Relaxed structures from a DFT study of an O vacancy in amorphous In-Ga-Zn oxide (In:Ga:Zn = 1:3:6)

They can include metastable forms and reference structures, such as a clean host or a free molecule. Learned potentials proposed many of the starting structures, and made any amorphous part.

A periodic cell (Ga21In7O83Zn42, charge +2), relaxed in r2SCAN:
153
Lattice="12.533 0 0 0 12.533 0 0 0 12.533" pbc="T T T"
Zn 12.203 8.724 0.004
Zn 10.879 2.576 0.121
Ga 12.336 5.588 0.164
Ga 5.727 9.676 0.171
Zn 7.821 12.493 0.241
Zn 9.873 10.324 0.336
O 1.598 5.271 0.402
Zn 2.855 11.344 0.423
In 8.178 4.696 0.58
O 6.16 4.927 0.832
O 11.738 10.491 0.813
O 8.243 9.434 0.881
O 11.428 4.231 1.009
O 3.795 7.548 0.96
O 11.305 1.023 1.231
O 11.945 7.131 1.177
Zn 4.705 1.014 1.384
O 1.989 9.794 1.453
O 6.688 0.301 1.717
Zn 2.651 6.185 1.654
O 5.247 9.957 1.91
O 3.3 12.381 2.038
Zn 10.353 6.75 2.232
O 8.823 5.644 2.283
Zn 0.365 10.409 2.352
Zn 5.393 4.264 2.458
O 4.98 2.426 2.683
Zn 8.046 8.932 2.697
In 3.458 9.038 2.694
Zn 12.077 4.098 2.852
Zn 5.947 11.417 2.922
Ga 11.473 0.773 3.001
O 3.922 5.385 3.02
Zn 0.223 7.438 3.018
Zn 6.91 1.523 3.119
O 9.899 8.431 3.078
O 0.378 12.174 3.238
O 2.028 7.1 3.34
Ga 2.219 12.331 3.479
O 11.591 5.912 3.61
O 9.808 0.317 3.704
O 1.259 4.06 3.837
O 11.489 2.456 3.864
O 7.263 7.587 3.908
O 12.503 9.219 3.879
O 7.49 10.498 3.858
O 6.463 4.994 4.027
Ga 8.061 5.897 3.958
Zn 5.279 6.563 4.05
Ga 2.409 5.415 4.144
O 5.447 0.368 4.245
Ga 4.23 1.813 4.308
O 7.824 2.545 4.318
O 4.532 8.34 4.313
O 2.653 10.754 4.36
O 2.474 1.346 4.455
Ga 8.92 11.498 4.512
Zn 9.646 2.145 4.638
Ga 10.765 8.965 4.55
Zn 0.871 2.472 4.864
In 6.43 8.976 5.322
Zn 1.156 9.871 5.285
Zn 6.541 3.494 5.37
O 9.264 5.46 5.372
Ga 11.123 5.903 5.377
O 10.058 10.379 5.469
O 4.641 3.112 5.563
O 11.191 7.689 5.833
O 3.007 5.73 5.852
Zn 6.243 12.416 5.9
Zn 3.645 7.63 6.05
Zn 3.554 10.906 6.145
O 8.212 12.188 6.072
O 5.456 10.647 6.231
O 0.02 1.283 6.275
O 5.558 7.112 6.294
O 11.845 4.706 6.504
O 2.542 9.089 6.529
O 9.518 2.658 6.633
Ga 3.594 4.152 6.681
Ga 8.958 4.42 6.931
O 7.772 9.316 6.903
O 0.159 10.522 6.91
Zn 11.46 2.761 7.003
O 2.053 3.254 7.035
O 7.128 4.457 6.964
O 3.431 0.131 7.075
Zn 1.93 1.322 7.274
Zn 11.534 8.816 7.303
Ga 9.158 10.735 7.27
Ga 12.121 12.268 7.321
O 6.273 1.177 7.385
Ga 6.047 5.855 7.481
In 8.379 1.006 7.719
Zn 0.836 4.617 7.796
O 10.352 12.248 7.84
Zn 6.353 10.447 8.004
O 4.566 4.879 8.15
Zn 1.515 9.287 8.106
Ga 4.702 0.756 8.249
O 9.989 9.35 8.312
Zn 8.322 8.24 8.389
O 9.422 5.083 8.637
O 7.914 11.484 8.624
O 0.745 0.472 8.662
O 12.068 3.382 8.751
O 5.123 9.241 8.825
O 7.015 6.645 8.888
O 12.5 8.352 8.938
O 1.628 5.902 9.016
O 9.106 1.7 9.494
O 4.145 1.924 9.533
Zn 3.465 5.898 9.542
O 2.32 10.246 9.487
O 5.001 11.865 9.484
Zn 11.034 4.685 9.609
Zn 5.106 3.518 9.849
Ga 7.992 5.345 9.8
Zn 0.228 2.016 9.891
Ga 4.06 10.255 9.877
Zn 10.304 0.192 10.031
Zn 11.051 9.536 9.953
Zn 1.079 11.568 9.954
O 7.018 3.833 10.12
Ga 0.57 7.002 10.051
Zn 5.939 8.041 10.056
O 7.824 8.918 10.124
Zn 8.05 10.83 10.443
O 11.71 11.283 10.384
O 4.131 7.325 10.609
Ga 8.053 2.415 10.777
O 11.893 5.801 10.885
O 1.602 2.643 11.03
Ga 5.591 0.025 11.088
Zn 2.856 1.289 11.086
O 11.41 1.445 11.138
O 4.128 4.679 11.095
O 6.9 1.21 11.447
O 8.532 5.968 11.456
O 1.102 7.976 11.497
Zn 2.372 4.163 11.637
O 10.428 8.749 11.602
O 9.26 11.804 11.7
O 1.608 12.254 11.731
O 4.04 10.023 11.762
O 6.542 11.082 11.782
In 8.472 8.011 11.883
Zn 2.879 8.41 11.939
O 6.303 7.974 12.137
O 4.215 0.496 12.154
O 8.981 3.042 12.254
In 5.007 6.274 12.292
In 12.121 12.331 12.301

A periodic cell (Ga21In7O83Zn42, charge +2), relaxed in HSE06:
153
Lattice="12.533 0 0 0 12.533 0 0 0 12.533" pbc="T T T"
Zn 12.189 8.705 0.007
Zn 10.857 2.565 0.139
Ga 12.338 5.582 0.165
Ga 5.701 9.679 0.157
Zn 7.81 12.487 0.234
Zn 9.887 10.316 0.311
O 1.597 5.278 0.398
Zn 2.845 11.348 0.433
In 8.161 4.715 0.568
O 6.152 4.941 0.816
O 11.749 10.488 0.806
O 3.794 7.543 0.947
O 8.279 9.404 0.884
O 11.447 4.219 1.008
O 11.279 0.996 1.228
O 11.946 7.117 1.184
Zn 4.707 1.009 1.395
O 2.002 9.799 1.484
O 6.692 0.298 1.721
Zn 2.646 6.191 1.656
O 5.244 9.963 1.896
O 3.296 12.387 2.039
Zn 10.361 6.724 2.247
O 8.815 5.637 2.272
Zn 5.385 4.271 2.444
Zn 0.364 10.41 2.357
O 4.984 2.432 2.684
Zn 8.065 8.925 2.704
In 3.478 9.033 2.676
Zn 12.084 4.088 2.857
Zn 5.972 11.409 2.916
Ga 11.463 0.761 2.995
O 3.918 5.384 3.015
Zn 0.218 7.432 3.036
Zn 6.896 1.529 3.122
O 9.898 8.391 3.111
O 0.384 12.185 3.22
O 2.019 7.077 3.34
Ga 2.22 12.334 3.478
O 11.596 5.899 3.626
O 9.814 0.298 3.713
O 1.265 4.047 3.838
O 11.489 2.437 3.855
O 7.26 7.584 3.915
O 12.495 9.217 3.884
O 7.502 10.492 3.859
O 6.468 4.997 4.008
Ga 8.062 5.899 3.952
Zn 5.279 6.559 4.049
Ga 2.41 5.4 4.138
O 5.453 0.378 4.244
Ga 4.235 1.818 4.308
O 7.832 2.553 4.305
O 4.53 8.34 4.295
O 2.484 1.349 4.444
O 2.643 10.777 4.378
Ga 8.925 11.487 4.524
Zn 9.643 2.129 4.643
Ga 10.766 8.953 4.563
Zn 0.865 2.444 4.842
In 6.43 8.965 5.321
Zn 1.154 9.883 5.287
Zn 6.546 3.507 5.354
O 9.262 5.464 5.372
Ga 11.12 5.901 5.388
O 10.054 10.364 5.474
O 4.647 3.114 5.561
O 3.016 5.72 5.838
O 11.203 7.684 5.841
Zn 6.25 12.415 5.896
Zn 3.63 7.631 6.027
Zn 3.562 10.916 6.143
O 8.221 12.187 6.074
O 5.464 10.64 6.212
O 0.023 1.289 6.289
O 5.551 7.118 6.285
O 11.841 4.713 6.518
O 2.538 9.091 6.526
O 9.515 2.659 6.641
Ga 3.604 4.153 6.679
Ga 8.954 4.418 6.927
O 7.128 4.475 6.947
O 7.77 9.311 6.895
O 0.154 10.531 6.912
Zn 11.458 2.769 7.019
O 3.441 0.142 7.088
O 2.079 3.259 7.07
Zn 1.931 1.327 7.293
Zn 11.535 8.821 7.308
Ga 9.161 10.733 7.273
Ga 12.119 12.275 7.329
O 6.287 1.158 7.393
Ga 6.047 5.864 7.47
In 8.382 0.991 7.725
Zn 0.845 4.611 7.804
O 10.351 12.247 7.838
Zn 6.356 10.437 7.984
O 4.571 4.893 8.14
Zn 1.52 9.3 8.106
Ga 4.715 0.76 8.255
O 9.988 9.351 8.309
Zn 8.326 8.244 8.384
O 9.41 5.087 8.634
O 7.915 11.474 8.616
O 0.734 0.478 8.67
O 12.066 3.393 8.764
O 5.123 9.261 8.835
O 7.012 6.645 8.878
O 12.507 8.351 8.934
O 1.625 5.909 9.027
O 9.086 1.688 9.498
O 4.174 1.921 9.544
Zn 3.465 5.897 9.536
O 2.326 10.274 9.472
O 5.002 11.878 9.497
Zn 11.028 4.703 9.601
Ga 7.984 5.352 9.795
Zn 0.222 2.03 9.911
Zn 5.104 3.531 9.86
Zn 11.058 9.534 9.947
Ga 4.058 10.278 9.874
Zn 10.297 0.193 10.05
Zn 5.938 8.048 10.045
Zn 1.07 11.573 9.963
O 7.023 3.838 10.118
Ga 0.566 7.005 10.054
O 7.824 8.912 10.119
Zn 8.024 10.827 10.437
O 11.706 11.281 10.398
O 4.141 7.322 10.603
Ga 8.048 2.42 10.779
O 11.893 5.807 10.888
O 1.616 2.642 11.031
Ga 5.587 0.038 11.095
Zn 2.861 1.286 11.088
O 4.126 4.693 11.099
O 11.407 1.44 11.151
O 6.905 1.211 11.449
O 8.507 5.984 11.452
O 1.099 7.988 11.489
O 10.425 8.735 11.588
Zn 2.378 4.159 11.654
O 9.246 11.788 11.692
O 1.599 12.256 11.741
O 4.027 10.027 11.752
O 6.527 11.084 11.783
In 8.466 8.021 11.872
Zn 2.885 8.398 11.916
O 6.297 7.988 12.132
O 4.22 0.508 12.161
O 8.968 3.067 12.251
In 5.01 6.289 12.283
In 12.122 12.33 12.303

A periodic cell (Ga21In7O83Zn42, charge +2), relaxed in r2SCAN:
153
Lattice="12.533 0 0 0 12.533 0 0 0 12.533" pbc="T T T"
Zn 12.211 8.678 0.049
Zn 10.93 2.586 0.127
Ga 12.419 5.548 0.166
Ga 5.681 9.738 0.185
Zn 7.848 12.5 0.279
O 1.687 5.239 0.351
Zn 9.827 10.241 0.42
In 8.182 4.708 0.572
Zn 2.69 11.083 0.556
O 6.17 4.96 0.843
O 3.76 7.515 0.941
O 8.148 9.446 0.903
O 11.682 10.42 0.886
O 11.512 4.205 1.031
O 12.021 7.079 1.203
O 11.297 1.04 1.269
Zn 4.695 0.997 1.48
O 1.875 9.635 1.578
O 6.682 0.28 1.73
Zn 2.678 6.103 1.699
O 5.152 9.99 1.914
O 3.152 12.43 1.888
Zn 10.408 6.718 2.229
O 8.858 5.635 2.277
Zn 0.279 10.374 2.442
Zn 5.425 4.24 2.455
In 3.437 8.924 2.731
Zn 8.078 8.89 2.713
O 5.03 2.413 2.758
Zn 12.129 4.076 2.884
Zn 5.987 11.363 2.936
Ga 11.5 0.794 3.042
O 3.964 5.348 3.045
Zn 0.294 7.384 3.049
O 9.949 8.431 3.041
Zn 6.921 1.494 3.148
O 0.368 12.148 3.266
O 2.09 7.034 3.407
Ga 2.215 12.316 3.453
O 11.615 5.894 3.632
O 9.825 0.31 3.708
O 1.312 4.051 3.832
O 11.506 2.465 3.906
O 7.314 7.564 3.928
O 12.525 9.145 3.946
O 7.53 10.474 3.862
O 6.5 4.971 4.033
Ga 8.096 5.869 3.957
Zn 5.312 6.529 4.07
O 5.434 0.302 4.233
Ga 2.505 5.34 4.25
O 4.561 8.295 4.322
O 2.675 10.738 4.329
O 2.501 1.327 4.405
Ga 4.257 1.786 4.365
O 7.831 2.496 4.366
Ga 8.97 11.476 4.513
Zn 9.669 2.156 4.643
Ga 10.771 8.912 4.565
Zn 0.988 2.526 4.973
In 6.461 8.959 5.327
Zn 1.205 9.836 5.302
Zn 6.558 3.494 5.394
O 9.28 5.418 5.369
Ga 11.129 5.876 5.389
O 10.092 10.347 5.473
O 4.687 3.052 5.62
O 11.142 7.654 5.873
Zn 6.301 12.374 5.858
O 3.109 5.601 5.953
Zn 3.642 7.522 6.064
Zn 3.585 10.879 6.115
O 8.262 12.153 6.077
O 5.483 10.624 6.213
O 0.021 1.231 6.278
O 5.615 7.189 6.313
O 11.824 4.688 6.535
O 2.589 9.047 6.541
O 9.542 2.649 6.647
O 1.952 3.21 6.847
O 7.794 9.337 6.928
O 0.197 10.488 6.92
O 3.41 0.094 7.026
Zn 11.49 2.724 7.019
Ga 3.69 3.887 6.964
Ga 8.986 4.408 6.95
O 7.151 4.479 6.986
Zn 1.917 1.294 7.317
Zn 11.565 8.794 7.316
Ga 9.196 10.726 7.281
Ga 12.153 12.232 7.313
O 6.329 1.086 7.36
Ga 6.112 5.925 7.468
In 8.412 1.003 7.703
Zn 0.872 4.618 7.737
O 10.387 12.226 7.844
Zn 6.421 10.499 7.96
Ga 4.667 0.895 8.109
Zn 1.565 9.3 8.124
O 4.616 5.091 8.171
O 10.014 9.335 8.328
Zn 8.346 8.265 8.429
O 4.085 2.577 8.521
O 0.739 0.44 8.699
O 9.451 5.077 8.656
O 7.953 11.518 8.651
O 12.132 3.359 8.758
O 7.062 6.713 8.899
O 12.525 8.35 8.95
O 1.621 5.873 9.02
O 5.159 9.55 8.979
O 9.175 1.732 9.456
Zn 3.461 5.991 9.505
O 2.292 10.276 9.537
Zn 11.072 4.648 9.606
O 4.675 12.298 9.649
Zn 5.149 3.66 9.684
Ga 8.011 5.376 9.796
Zn 0.271 2.004 9.916
Ga 4.011 10.534 9.945
Zn 10.348 0.206 9.951
Zn 5.915 8.169 10.049
Zn 11.034 9.477 9.993
Zn 1.014 11.555 10.018
O 7.05 3.845 10.1
Ga 0.564 6.98 10.053
O 7.819 8.998 10.147
O 11.654 11.248 10.402
Zn 8.019 10.915 10.489
O 4.149 7.388 10.579
Ga 8.13 2.454 10.745
O 11.908 5.772 10.9
O 4.187 4.719 11.031
O 11.427 1.417 11.146
O 1.635 2.582 11.098
Ga 5.549 0.222 11.2
O 7.056 1.181 11.402
O 8.486 6.004 11.464
O 1.1 7.971 11.492
Zn 2.486 4.116 11.586
O 10.41 8.704 11.655
Zn 2.502 1.133 11.813
O 3.96 10.11 11.814
O 6.43 11.177 11.773
O 9.291 11.773 11.794
In 8.416 8.036 11.885
Zn 2.9 8.375 11.87
O 1.458 12.076 11.909
O 6.249 8.043 12.13
O 4.332 1.137 12.161
O 9.056 3.111 12.207
In 5.017 6.293 12.273
In 11.902 12.245 12.34

A periodic cell (Ga21In7O83Zn42, charge +2), relaxed in HSE06:
153
Lattice="12.533 0 0 0 12.533 0 0 0 12.533" pbc="T T T"
Zn 12.194 8.655 0.049
Zn 10.897 2.572 0.152
Ga 12.413 5.537 0.168
Ga 5.651 9.739 0.17
Zn 7.838 12.502 0.266
O 1.677 5.233 0.352
Zn 9.843 10.242 0.379
In 8.166 4.727 0.561
Zn 2.691 11.089 0.572
O 6.164 4.972 0.822
O 3.759 7.506 0.925
O 8.191 9.415 0.903
O 11.694 10.418 0.878
O 11.524 4.19 1.033
O 12.019 7.062 1.209
O 11.255 1.008 1.27
Zn 4.7 1.001 1.488
O 1.897 9.643 1.604
O 6.688 0.275 1.732
Zn 2.674 6.103 1.693
O 5.148 9.991 1.902
O 3.158 12.438 1.896
Zn 10.415 6.691 2.247
O 8.849 5.627 2.267
Zn 5.421 4.251 2.441
Zn 0.284 10.371 2.444
In 3.456 8.904 2.71
Zn 8.101 8.887 2.72
O 5.038 2.422 2.758
Zn 12.135 4.062 2.892
Zn 6.007 11.355 2.927
Ga 11.492 0.786 3.041
O 3.964 5.35 3.037
Zn 6.914 1.498 3.148
Zn 0.289 7.38 3.067
O 9.951 8.391 3.077
O 0.376 12.16 3.237
O 2.086 7.019 3.396
Ga 2.217 12.324 3.453
O 11.622 5.882 3.648
O 9.835 0.291 3.725
O 1.321 4.045 3.833
O 11.504 2.45 3.9
O 7.312 7.563 3.932
O 7.541 10.47 3.862
O 6.506 4.976 4.016
Ga 8.098 5.873 3.95
O 12.52 9.147 3.95
Zn 5.311 6.523 4.078
O 5.447 0.312 4.229
Ga 2.509 5.334 4.241
O 7.84 2.507 4.35
O 4.559 8.294 4.307
O 2.661 10.766 4.35
O 2.516 1.332 4.399
Ga 4.268 1.79 4.361
Ga 8.975 11.463 4.527
Zn 9.667 2.141 4.649
Ga 10.776 8.902 4.58
Zn 1.006 2.521 4.979
In 6.463 8.949 5.324
Zn 1.203 9.851 5.306
Zn 6.565 3.505 5.376
O 9.278 5.424 5.37
Ga 11.125 5.874 5.399
O 10.088 10.332 5.481
O 4.698 3.049 5.618
O 3.121 5.598 5.935
O 11.161 7.647 5.881
Zn 6.309 12.373 5.853
Zn 3.631 7.528 6.05
Zn 3.593 10.888 6.112
O 8.271 12.15 6.083
O 5.493 10.617 6.191
O 0.023 1.236 6.294
O 5.609 7.192 6.302
O 11.819 4.691 6.545
O 2.584 9.05 6.542
O 9.534 2.648 6.658
O 1.966 3.211 6.859
Ga 8.979 4.407 6.946
O 7.793 9.33 6.92
O 0.188 10.497 6.926
O 3.418 0.098 7.042
Zn 11.484 2.728 7.032
Ga 3.702 3.881 6.959
O 7.15 4.496 6.968
Zn 1.917 1.292 7.334
Zn 11.562 8.796 7.324
Ga 9.197 10.723 7.287
Ga 12.147 12.239 7.325
O 6.343 1.056 7.376
Ga 6.107 5.931 7.458
In 8.418 0.985 7.715
Zn 0.875 4.611 7.744
Zn 6.422 10.491 7.938
O 10.384 12.222 7.852
Ga 4.677 0.899 8.112
Zn 1.564 9.316 8.124
O 4.613 5.099 8.159
O 10.012 9.334 8.328
Zn 8.345 8.266 8.422
O 4.114 2.584 8.509
O 7.954 11.505 8.645
O 0.728 0.446 8.707
O 9.438 5.081 8.651
O 12.127 3.369 8.769
O 7.056 6.71 8.887
O 12.53 8.347 8.949
O 1.617 5.879 9.027
O 5.166 9.579 8.994
O 9.155 1.718 9.467
Zn 3.461 5.992 9.498
O 2.295 10.301 9.527
Zn 11.064 4.665 9.596
Zn 5.144 3.678 9.688
O 4.666 12.318 9.663
Ga 8.002 5.383 9.789
Zn 0.261 2.015 9.932
Ga 4.007 10.556 9.943
Zn 10.334 0.2 9.989
Zn 5.911 8.178 10.04
Zn 11.043 9.481 9.987
Zn 1.011 11.566 10.028
O 7.053 3.85 10.093
Ga 0.56 6.981 10.057
O 7.816 8.986 10.144
O 11.658 11.247 10.427
Zn 7.985 10.904 10.481
O 4.155 7.388 10.571
Ga 8.119 2.46 10.746
O 11.908 5.774 10.902
O 4.183 4.735 11.033
O 1.674 2.58 11.06
Ga 5.543 0.232 11.209
O 11.431 1.412 11.167
O 7.048 1.187 11.401
O 8.464 6.017 11.46
O 1.096 7.975 11.487
Zn 2.484 4.119 11.594
O 10.408 8.691 11.637
Zn 2.51 1.139 11.818
O 3.945 10.115 11.806
O 6.41 11.179 11.774
O 9.27 11.761 11.771
In 8.412 8.042 11.877
Zn 2.901 8.369 11.851
O 1.464 12.088 11.921
O 6.243 8.055 12.126
O 4.336 1.147 12.173
O 9.032 3.129 12.21
In 5.02 6.306 12.26
In 11.925 12.247 12.352

A periodic cell (Ga21In7O83Zn42, charge +2), relaxed in r2SCAN:
153
Lattice="12.533 0 0 0 12.533 0 0 0 12.533" pbc="T T T"
Zn 11.032 2.638 -0.001
Ga 12.406 5.517 0.185
Ga 5.651 9.77 0.169
O 1.652 5.073 0.318
Zn 2.681 11.101 0.495
In 8.324 4.548 0.622
O 6.249 4.926 0.732
O 3.791 7.456 0.804
O 11.854 10.447 0.84
O 8.271 9.431 0.925
Zn 10.106 9.784 1.015
O 10.855 0.91 1.095
O 11.505 4.162 1.06
Zn 8.842 1.032 1.216
O 12.057 7.072 1.204
Zn 4.109 1.346 1.454
Zn 2.698 6.04 1.536
O 1.947 9.641 1.562
O 6.864 0.292 1.724
O 8.358 2.834 1.813
O 2.897 12.524 1.813
O 5.13 10.051 1.895
O 8.801 5.862 2.206
Zn 10.396 6.829 2.194
Zn 5.454 4.308 2.307
Zn 0.391 10.353 2.473
In 3.517 8.76 2.577
O 4.942 2.464 2.737
Zn 8.005 8.872 2.708
Zn 6.897 1.989 2.766
Ga 11.274 0.821 2.929
O 3.9 5.22 2.911
O 10.061 8.694 2.866
Zn 5.971 11.489 2.883
Zn 11.935 4.089 2.956
Zn 0.291 7.36 3.085
O 0.189 12.25 3.065
O 2.092 6.956 3.249
O 9.553 0.244 3.378
Ga 2.007 12.445 3.405
O 11.514 5.955 3.64
O 11.158 2.454 3.791
O 7.43 10.47 3.808
O 1.122 4.097 3.894
Ga 8.082 5.901 3.916
O 0.052 9.141 3.945
O 6.508 4.931 3.987
O 7.47 7.625 4.036
Ga 2.455 5.288 4.122
O 4.546 8.16 4.243
O 5.049 0.152 4.272
O 2.385 1.481 4.263
Ga 4.172 1.817 4.348
Zn 5.106 6.28 4.283
O 2.485 10.92 4.345
Ga 8.876 11.444 4.42
Zn 9.36 2.17 4.536
Ga 10.816 8.979 4.52
O 7.431 2.009 4.633
Zn 0.986 2.631 5.095
O 9.227 5.36 5.35
In 6.399 8.954 5.286
Zn 6.498 3.519 5.399
Ga 11.052 5.896 5.413
Zn 1.31 9.772 5.369
O 10.098 10.421 5.372
Zn 6.471 0.337 5.551
O 4.662 2.986 5.642
Zn 3.835 11.498 5.592
O 3.385 5.511 5.688
O 11.043 7.696 5.838
O 8.27 12.172 6.002
Zn 3.626 7.499 6.059
O 5.39 10.582 6.098
O 0.002 1.313 6.253
O 5.58 7.214 6.339
O 11.748 4.677 6.539
O 2.116 8.445 6.509
O 9.444 2.641 6.585
O 3.377 0.326 6.885
O 1.912 3.312 6.899
O 7.784 9.387 6.87
O 0.223 10.469 6.903
Ga 3.691 3.901 6.956
Ga 8.939 4.41 6.985
O 7.095 4.483 6.968
Zn 11.368 2.723 7.065
Ga 9.243 10.707 7.216
Ga 12.21 12.213 7.176
Zn 11.633 8.755 7.317
O 6.291 0.806 7.444
Zn 1.867 1.387 7.364
Ga 6.086 5.938 7.491
In 8.413 0.965 7.667
Zn 6.417 10.8 7.665
O 10.449 12.238 7.708
Zn 0.708 4.609 7.845
Ga 4.595 0.91 8.137
O 4.562 5.14 8.145
Zn 1.638 9.117 8.169
Zn 8.345 8.279 8.335
O 10.049 9.338 8.269
O 4.141 2.644 8.469
O 8.062 11.528 8.596
O 0.705 0.392 8.656
O 9.401 4.998 8.699
O 12.026 3.313 8.837
O 7.067 6.681 8.898
O 1.583 5.834 9.046
O 12.468 8.325 9.022
O 5.553 10 9.24
O 9.283 1.667 9.367
Zn 3.422 5.997 9.502
O 2.379 10.14 9.52
Zn 10.645 0.298 9.682
Zn 5.157 3.666 9.705
O 4.199 12.524 9.721
Zn 0.479 2.048 9.9
Ga 7.981 5.325 9.859
Zn 1.051 11.451 9.905
Zn 10.807 4.321 9.97
Zn 5.983 8.228 9.959
Zn 10.932 9.473 10.017
Ga 4.053 10.71 9.979
O 7.073 3.701 10.111
Ga 0.468 6.893 10.063
O 7.937 8.93 10.102
Zn 7.391 10.795 10.201
O 4.264 7.431 10.427
O 11.608 11.267 10.424
Ga 8.343 2.441 10.707
O 2.057 2.407 10.848
O 11.867 5.683 10.94
O 4.193 4.769 11.011
Zn 3.174 0.922 11.1
O 11.623 1.413 11.129
O 9.562 3.59 11.533
O 8.292 6.016 11.533
O 1.186 7.838 11.475
Zn 2.514 4.021 11.564
Zn 2.985 8.369 11.68
O 10.494 8.681 11.739
O 1.637 12.119 11.708
O 3.965 10.122 11.802
O 6.522 11.165 11.838
O 7.953 1.117 11.891
In 8.459 8.052 11.888
O 6.277 8.133 12.098
O 4.773 1.215 12.239
In 5.17 6.308 12.177
In 12.132 12.257 12.294
Ga 6.372 0.356 12.436
Zn 12.363 8.647 12.529

A periodic cell (Ga21In7O83Zn42, charge +2), relaxed in HSE06:
153
Lattice="12.533 0 0 0 12.533 0 0 0 12.533" pbc="T T T"
Zn 11.02 2.631 0.008
Ga 12.405 5.51 0.183
Ga 5.645 9.77 0.157
O 1.649 5.079 0.301
Zn 2.685 11.106 0.514
In 8.304 4.566 0.613
O 6.24 4.953 0.718
O 3.788 7.449 0.793
O 11.859 10.439 0.841
O 8.277 9.399 0.922
Zn 10.112 9.757 1.016
O 10.825 0.884 1.092
O 11.532 4.147 1.058
Zn 8.823 1.046 1.163
O 12.054 7.059 1.206
Zn 4.113 1.357 1.458
Zn 2.687 6.039 1.53
O 1.978 9.649 1.598
O 6.866 0.29 1.71
O 8.329 2.839 1.755
O 2.913 12.531 1.829
O 5.138 10.044 1.885
O 8.801 5.846 2.21
Zn 10.398 6.813 2.212
Zn 5.452 4.32 2.296
Zn 0.401 10.357 2.476
In 3.546 8.736 2.556
O 4.96 2.468 2.736
Zn 8.015 8.877 2.717
Zn 6.914 1.983 2.761
Ga 11.263 0.813 2.92
O 3.879 5.198 2.888
O 10.069 8.684 2.87
Zn 5.984 11.482 2.88
Zn 11.935 4.079 2.961
O 0.198 12.268 3.029
Zn 0.29 7.364 3.093
O 2.087 6.944 3.239
O 9.568 0.243 3.433
Ga 2.005 12.464 3.408
O 11.518 5.951 3.652
O 11.16 2.441 3.778
O 7.435 10.471 3.812
O 1.119 4.097 3.904
Ga 8.077 5.905 3.917
O 0.043 9.146 3.948
O 6.504 4.943 3.977
Ga 2.449 5.283 4.107
O 7.499 7.63 4.054
O 4.551 8.138 4.222
O 5.073 0.162 4.283
O 2.404 1.498 4.255
Ga 4.189 1.821 4.341
Zn 5.064 6.239 4.308
O 2.458 10.973 4.388
Ga 8.873 11.435 4.44
Ga 10.814 8.973 4.523
O 7.443 2.029 4.626
Zn 9.383 2.134 4.569
Zn 1.011 2.631 5.105
In 6.394 8.929 5.283
Zn 6.504 3.537 5.387
O 9.225 5.359 5.353
Ga 11.047 5.894 5.419
Zn 1.3 9.788 5.374
O 10.086 10.404 5.382
Zn 6.496 0.402 5.554
O 4.673 2.986 5.638
Zn 3.856 11.512 5.595
O 3.407 5.514 5.653
O 11.044 7.692 5.835
Zn 3.614 7.514 6.043
O 8.268 12.172 6.012
O 5.366 10.526 6.098
O 0.01 1.315 6.268
O 5.57 7.214 6.342
O 11.746 4.683 6.547
O 2.112 8.46 6.51
O 9.444 2.638 6.603
O 3.397 0.339 6.897
O 1.929 3.313 6.907
O 7.782 9.376 6.862
O 0.208 10.476 6.912
Ga 3.708 3.883 6.96
Ga 8.935 4.407 6.984
O 7.098 4.5 6.958
Zn 11.372 2.731 7.08
Ga 9.236 10.701 7.22
Ga 12.204 12.218 7.189
Zn 11.621 8.754 7.318
O 6.308 0.84 7.448
Zn 1.871 1.376 7.367
Ga 6.083 5.942 7.488
Zn 6.415 10.758 7.645
In 8.417 0.946 7.684
O 10.444 12.235 7.716
Zn 0.713 4.607 7.849
Ga 4.614 0.915 8.142
O 4.559 5.141 8.13
Zn 1.622 9.134 8.166
Zn 8.343 8.28 8.334
O 10.041 9.337 8.271
O 4.165 2.647 8.47
O 8.048 11.516 8.584
O 0.698 0.395 8.663
O 9.392 5.002 8.696
O 12.031 3.32 8.852
O 7.06 6.677 8.895
O 1.581 5.852 9.04
O 12.463 8.324 9.02
O 5.548 10.003 9.243
O 9.274 1.654 9.374
Zn 3.424 5.99 9.495
O 2.382 10.164 9.504
Zn 10.649 0.298 9.692
Zn 5.164 3.675 9.712
O 4.21 12.528 9.72
Zn 0.473 2.047 9.92
Ga 7.981 5.332 9.857
Zn 1.049 11.46 9.922
Zn 10.805 4.342 9.967
Zn 5.974 8.229 9.955
Zn 10.934 9.472 10.015
Ga 4.051 10.718 9.976
O 7.081 3.71 10.109
Ga 0.47 6.9 10.063
O 7.93 8.925 10.1
Zn 7.374 10.786 10.192
O 4.258 7.427 10.424
O 11.605 11.264 10.438
Ga 8.344 2.45 10.701
O 2.066 2.407 10.842
O 11.872 5.694 10.942
O 4.195 4.777 11.009
Zn 3.174 0.918 11.102
O 11.626 1.4 11.148
O 9.556 3.591 11.535
O 8.301 6.025 11.526
O 1.182 7.857 11.463
Zn 2.523 4.014 11.569
Zn 2.986 8.371 11.672
O 10.48 8.676 11.736
O 1.626 12.118 11.73
O 3.961 10.128 11.797
O 6.518 11.164 11.838
O 7.93 1.113 11.859
In 8.449 8.055 11.877
O 6.266 8.134 12.086
O 4.769 1.21 12.246
In 5.159 6.32 12.168
In 12.124 12.243 12.301
Ga 6.364 0.352 12.428
Zn 12.345 8.627 12.526
